Relaxed point defects in Y2Pd2Cd (P4/mbm)

Each is one defect in a periodic cell, named by the atoms that it adds and removes. Nearby atoms may have rearranged, and its site needn't be the most stable one. Unless it was free, the lattice is the bulk crystal's, which may come from another functional.

One interstitial H atom (Cd4HPd8Y8), relaxed in r2SCAN with the lattice free:
21
Lattice="0 0 -7.6126 -7.6213 0.0005 19.0316 -0.0006 7.6214 -19.0315" pbc="T T T"
Y -2.458 6.339 -17.122
Pd -0.98 4.791 -15.212
Y -2.521 6.302 -13.316
Pd -0.98 4.79 -11.42
Pd -4.791 6.641 -11.408
Y -1.302 2.508 -9.51
H -4.714 6.717 -9.51
Cd -3.807 3.812 -7.619
Pd -4.791 6.641 -7.611
Y -1.325 2.485 -5.704
Cd -3.807 3.812 -3.788
Y -6.325 5.107 -1.897
Pd -2.809 1 -0.031
Y -5.092 1.352 1.909
Y -6.288 5.144 1.909
Pd -2.809 1 3.849
Pd -6.641 2.83 3.82
Y -5.129 1.289 5.715
Pd -6.641 2.83 7.611
Cd -7.619 0.003 11.413
Cd -7.619 0.003 15.243
